Relaxed structures: I4/mmm TiAl3(001) on F-43m ZnTe(100)

5 cells of TiAl3(001) on 4 of ZnTe(100), with [2-10] along [01-1]; the film is strained by +0.9% and +0.9% in the plane and −0.3% along its normal. The learned potential PET-MAD placed the film on the substrate, for up to three pairs of terminations. DFT then relaxed up to 6 Å on each side of the interface, with the rest of the substrate held and the rest of the film rigid, and the same atoms of each slab alone.

The interface (45 Al, 24 Te, 15 Ti and 24 Zn atoms), relaxed in r2SCAN+rVV10:
108
Lattice="0 8.606 0 -8.606 0 0 0 0 43.2" pbc="T T F"
Zn -0.003 0.005 7.327
Zn -4.306 4.308 7.327
Te -4.299 1.874 7.371
Te -8.604 2.439 7.375
Te -8.602 6.177 7.371
Te -4.301 6.742 7.375
Zn -6.45 2.152 8.964
Zn -2.15 2.154 8.966
Zn -6.452 6.457 8.966
Zn -2.147 6.455 8.964
Te -6.468 0.002 10.502
Te -2.138 0 10.501
Te -6.441 4.303 10.501
Te -2.165 4.304 10.502
Zn -4.303 0 12.026
Zn 0 0 12.026
Zn -4.303 4.303 12.026
Zn 0 4.303 12.026
Te -4.303 2.151 13.548
Te 0 2.151 13.548
Te -4.303 6.455 13.548
Te 0 6.455 13.548
Zn -6.455 2.151 15.069
Zn -2.151 2.151 15.069
Zn -6.455 6.455 15.069
Zn -2.151 6.455 15.069
Te -6.455 0 16.59
Te -2.151 0 16.59
Te -6.455 4.303 16.59
Te -2.151 4.303 16.59
Zn -4.303 0 18.112
Zn 0 0 18.112
Zn -4.303 4.303 18.112
Zn 0 4.303 18.112
Te -0.094 2.145 19.625
Te -8.508 6.462 19.625
Te -4.357 2.117 19.654
Te -4.243 6.492 19.654
Zn -6.554 2.467 21.103
Zn -2.047 6.151 21.106
Zn -2.213 1.776 21.221
Zn -6.388 6.838 21.216
Te -2.391 3.982 22.612
Te -6.19 4.636 22.613
Te -6.786 0.47 22.829
Te -1.807 8.147 22.841
Zn -8.596 4.325 23.53
Zn -4.292 0.035 23.604
Ti -8.594 0.027 25.152
Ti -5.231 1.712 25.385
Ti -1.734 3.558 25.361
Ti -6.852 5.111 25.359
Ti -3.354 6.96 25.388
Al -2.602 1.018 25.459
Al -7.816 2.605 25.466
Al -4.291 4.339 25.54
Al -0.773 6.06 25.457
Al -5.98 7.651 25.459
Al -4.291 0.033 27.506
Al -6.891 0.87 27.471
Al -0.854 1.767 27.506
Al -3.428 2.62 27.516
Al -6.035 3.437 27.509
Al -8.595 4.337 27.514
Al -2.549 5.235 27.509
Al -5.156 6.052 27.517
Al -7.731 6.904 27.504
Al -1.691 7.799 27.47
Al -8.595 0.033 29.6
Ti -2.565 0.898 29.61
Al -5.154 1.749 29.611
Ti -7.736 2.604 29.615
Al -1.706 3.484 29.619
Ti -4.292 4.336 29.618
Al -6.877 5.188 29.619
Ti -0.847 6.067 29.615
Al -3.429 6.923 29.612
Ti -6.018 7.774 29.609
Al -4.29 0.033 31.724
Al -6.875 0.895 31.725
Al -0.848 1.754 31.724
Al -3.433 2.616 31.725
Al -6.011 3.475 31.724
Al -8.596 4.338 31.725
Al -2.569 5.196 31.724
Al -5.154 6.059 31.725
Al -7.732 6.918 31.724
Al -1.712 7.78 31.725
Al -2.571 0.894 33.8
Al -7.735 2.615 33.8
Al -4.292 4.336 33.8
Al -0.85 6.057 33.8
Al -6.013 7.779 33.8
Ti -8.594 0.032 33.865
Ti -5.152 1.753 33.865
Ti -1.709 3.474 33.865
Ti -6.873 5.195 33.865
Ti -3.431 6.916 33.865
Al -4.293 0.036 35.888
Al -6.875 0.895 35.887
Al -0.85 1.757 35.888
Al -3.433 2.616 35.887
Al -6.014 3.478 35.888
Al -8.597 4.338 35.887
Al -2.572 5.199 35.888
Al -5.154 6.059 35.887
Al -7.735 6.92 35.888
Al -1.712 7.78 35.887

The strained slab of I4/mmm TiAl3(001) alone (45 Al and 15 Ti atoms), relaxed in r2SCAN+rVV10:
60
Lattice="0 8.606 0 -8.606 0 0 0 0 24" pbc="T T F"
Al -2.568 0.897 6.704
Al -7.732 2.619 6.703
Al -4.289 4.34 6.704
Al -0.847 6.061 6.704
Al -6.011 7.782 6.703
Ti -8.592 0.037 6.795
Ti -5.15 1.758 6.795
Ti -1.708 3.479 6.795
Ti -6.871 5.2 6.795
Ti -3.429 6.922 6.795
Al -4.289 0.037 8.877
Al -6.871 0.897 8.877
Al -0.847 1.758 8.877
Al -3.429 2.619 8.877
Al -6.011 3.479 8.877
Al -8.592 4.34 8.877
Al -2.568 5.201 8.877
Al -5.15 6.061 8.877
Al -7.732 6.922 8.877
Al -1.708 7.782 8.877
Al -8.592 0.037 10.984
Ti -2.568 0.898 11.036
Al -5.15 1.758 10.984
Ti -7.731 2.619 11.036
Al -1.707 3.479 10.984
Ti -4.289 4.34 11.036
Al -6.871 5.2 10.984
Ti -0.847 6.061 11.036
Al -3.429 6.922 10.984
Ti -6.01 7.782 11.036
Al -4.287 0.037 13.131
Al -6.872 0.899 13.132
Al -0.845 1.758 13.131
Al -3.43 2.62 13.132
Al -6.008 3.479 13.131
Al -8.594 4.341 13.132
Al -2.566 5.2 13.131
Al -5.151 6.063 13.132
Al -7.729 6.921 13.131
Al -1.709 7.784 13.132
Al -2.568 0.897 15.207
Al -7.732 2.619 15.207
Al -4.29 4.34 15.207
Al -0.847 6.061 15.207
Al -6.011 7.782 15.207
Ti -8.591 0.035 15.273
Ti -5.149 1.757 15.273
Ti -1.707 3.478 15.273
Ti -6.87 5.199 15.273
Ti -3.428 6.92 15.273
Al -4.29 0.04 17.296
Al -6.873 0.899 17.295
Al -0.848 1.761 17.296
Al -3.43 2.62 17.295
Al -6.011 3.482 17.296
Al -8.594 4.341 17.295
Al -2.569 5.203 17.296
Al -5.151 6.062 17.295
Al -7.732 6.924 17.296
Al -1.709 7.784 17.295

The interface (45 Al, 24 Te, 15 Ti and 24 Zn atoms), relaxed in r2SCAN+rVV10:
108
Lattice="0 8.606 0 -8.606 0 0 0 0 43.2" pbc="T T F"
Zn -0.003 0.005 7.205
Te -4.299 1.874 7.249
Zn -4.306 4.308 7.205
Te -8.602 6.177 7.249
Te -8.604 2.439 7.253
Te -4.301 6.742 7.253
Zn -6.45 2.152 8.842
Zn -2.15 2.154 8.844
Zn -6.452 6.457 8.844
Zn -2.147 6.455 8.842
Te -6.468 0.002 10.38
Te -2.138 0 10.379
Te -6.441 4.303 10.379
Te -2.165 4.304 10.38
Zn -4.303 0 11.904
Zn 0 0 11.904
Zn -4.303 4.303 11.904
Zn 0 4.303 11.904
Te -4.303 2.151 13.425
Te 0 2.151 13.425
Te -4.303 6.455 13.425
Te 0 6.455 13.425
Zn -6.455 2.151 14.947
Zn -2.151 2.151 14.947
Zn -6.455 6.455 14.947
Zn -2.151 6.455 14.947
Te -6.455 0 16.468
Te -2.151 0 16.468
Te -6.455 4.303 16.468
Te -2.151 4.303 16.468
Zn -4.303 0 17.989
Zn 0 0 17.989
Zn -4.303 4.303 17.989
Zn 0 4.303 17.989
Te -4.334 2.125 19.505
Te -8.589 2.178 19.499
Te -0.008 6.436 19.505
Te -4.301 6.472 19.504
Zn -2.153 2.154 20.982
Zn -6.456 6.447 21.024
Zn -6.468 2.164 21.087
Zn -2.153 6.457 21.053
Te -1.571 0.048 22.493
Te -2.765 4.256 22.472
Te -6.571 4.345 22.592
Te -6.404 8.573 22.568
Zn -0.455 4.51 23.526
Zn -3.933 8.436 23.452
Al -1.211 0.453 25.392
Al -2.985 3.789 25.374
Al -5.609 4.688 25.419
Al -7.203 8.171 25.434
Al -3.908 1.271 25.544
Al -0.302 2.969 25.538
Al -2.078 6.415 25.465
Al -4.681 7.254 25.545
Al -6.405 2.123 25.562
Al -8.117 5.606 25.566
Ti -2.106 2.119 27.423
Ti -3.809 5.517 27.409
Ti -0.387 7.334 27.429
Ti -5.566 0.387 27.522
Ti -7.246 3.861 27.516
Al -2.985 8.137 27.545
Al -8.122 1.285 27.578
Al -4.692 2.964 27.577
Al -1.218 4.708 27.553
Al -6.399 6.428 27.575
Al -1.249 0.4 29.618
Al -3.821 1.26 29.622
Al -6.405 2.123 29.639
Al -0.384 2.983 29.625
Al -2.955 3.844 29.616
Al -5.537 4.698 29.626
Al -8.133 5.571 29.625
Al -2.103 6.425 29.623
Al -4.676 7.279 29.625
Al -7.272 8.153 29.628
Ti -8.125 1.261 31.722
Ti -4.683 2.982 31.722
Ti -1.241 4.704 31.722
Ti -6.404 6.425 31.722
Ti -2.962 8.146 31.722
Al -5.546 0.401 31.785
Al -2.104 2.122 31.785
Al -7.267 3.843 31.785
Al -3.825 5.565 31.785
Al -0.383 7.286 31.785
Al -1.244 0.403 33.919
Al -3.826 1.262 33.919
Al -6.407 2.124 33.919
Al -0.383 2.983 33.919
Al -2.965 3.845 33.919
Al -5.547 4.704 33.919
Al -8.128 5.566 33.919
Al -2.104 6.426 33.919
Al -4.686 7.288 33.919
Al -7.268 8.147 33.919
Ti -5.548 0.4 35.954
Ti -2.106 2.121 35.954
Ti -7.269 3.843 35.954
Ti -3.827 5.564 35.954
Ti -0.384 7.285 35.954
Al -8.129 1.262 36.064
Al -4.687 2.983 36.064
Al -1.244 4.705 36.064
Al -6.408 6.426 36.064
Al -2.965 8.147 36.064

The strained slab of I4/mmm TiAl3(001) alone (45 Al and 15 Ti atoms), relaxed in r2SCAN+rVV10:
60
Lattice="0 8.606 0 -8.606 0 0 0 0 24" pbc="T T F"
Al -1.248 0.402 6.723
Al -3.83 1.262 6.724
Al -6.411 2.123 6.723
Al -0.387 2.984 6.724
Al -2.969 3.844 6.723
Al -5.551 4.705 6.724
Al -8.132 5.565 6.723
Al -2.108 6.426 6.724
Al -4.69 7.287 6.723
Al -7.272 8.147 6.724
Ti -5.551 0.402 8.704
Ti -2.109 2.123 8.704
Ti -7.272 3.844 8.704
Ti -3.83 5.565 8.704
Ti -0.387 7.286 8.704
Al -8.133 1.262 8.816
Al -4.69 2.983 8.816
Al -1.248 4.705 8.816
Al -6.411 6.426 8.816
Al -2.969 8.147 8.816
Al -1.249 0.401 10.862
Al -3.83 1.262 10.862
Al -6.412 2.123 10.862
Al -0.388 2.983 10.862
Al -2.97 3.844 10.862
Al -5.551 4.705 10.862
Al -8.133 5.565 10.862
Al -2.109 6.426 10.862
Al -4.691 7.286 10.862
Al -7.273 8.147 10.862
Al -5.554 0.401 13.017
Ti -8.133 1.262 12.954
Al -2.111 2.123 13.017
Ti -4.691 2.983 12.954
Al -7.275 3.844 13.017
Ti -1.248 4.704 12.954
Al -3.833 5.565 13.017
Ti -6.412 6.425 12.954
Al -0.39 7.286 13.017
Ti -2.97 8.146 12.954
Al -1.251 0.403 15.151
Al -3.833 1.262 15.15
Al -6.415 2.125 15.151
Al -0.391 2.984 15.15
Al -2.972 3.846 15.151
Al -5.555 4.705 15.15
Al -8.136 5.567 15.151
Al -2.112 6.426 15.15
Al -4.694 7.288 15.151
Al -7.276 8.147 15.15
Ti -5.556 0.401 17.186
Ti -2.113 2.122 17.186
Ti -7.277 3.843 17.186
Ti -3.834 5.564 17.186
Ti -0.392 7.285 17.186
Al -8.137 1.263 17.296
Al -4.694 2.984 17.296
Al -1.252 4.705 17.296
Al -6.416 6.426 17.296
Al -2.973 8.148 17.296
